Relaxed structures from a DFT study of the aqueous cleavage of the Si-O bond of Si(OH)2F-OSiH3 (a cluster model of SiO2) by OH⁻; no further explicit waters

They can include metastable forms and fragments. Learned potentials proposed many of the starting structures.

The reactants' complex (1 F, 6 H, 4 O and 2 Si atoms, charge -1, singlet), relaxed in B3LYP-D4 in a continuum of water:
13
pbc="F F F"
O -0.825 1.528 2.004
Si -1.044 0.182 1.069
O -0.22 -1.046 1.577
F -2.657 -0.089 1.108
O -0.801 0.623 -0.497
Si 0.065 0.299 -1.853
O 2.258 -1.333 0.72
H -1.247 2.351 1.713
H 1.308 -1.235 1.036
H -0.699 0.806 -3.017
H 0.28 -1.161 -2.005
H 1.381 0.982 -1.798
H 2.202 -1.907 -0.057

The products' complex (1 F, 6 H, 4 O and 2 Si atoms, charge -1, singlet), relaxed in B3LYP-D4 in a continuum of water:
13
pbc="F F F"
O 1.39 -0.24 0.96
Si 1.675 -0.082 -0.575
O 0.728 0.985 -1.406
F 3.213 0.429 -0.81
O -0.975 -0.033 1.868
Si -2.185 0.178 0.779
O 1.523 -1.427 -1.52
H -0.013 -0.116 1.503
H 0.558 1.843 -0.99
H -2.171 1.539 0.176
H -2.107 -0.81 -0.331
H -3.473 -0.003 1.495
H 1.838 -2.263 -1.149

An intermediate (1 F, 6 H, 4 O and 2 Si atoms, charge -1, singlet), relaxed in B3LYP-D4 in a continuum of water:
13
pbc="F F F"
O 0.228 -0.954 -1.265
Si -0.709 0.299 -0.629
O -1.931 -0.06 0.479
F -1.855 0.082 -1.941
O 0.434 0.538 0.669
Si 1.514 -0.414 1.421
O -0.511 1.885 -1.168
H -0.163 -1.35 -2.057
H -2.775 -0.247 0.044
H 2.749 -0.625 0.616
H 1.921 0.244 2.693
H 0.963 -1.755 1.762
H 0.134 2.358 -0.625
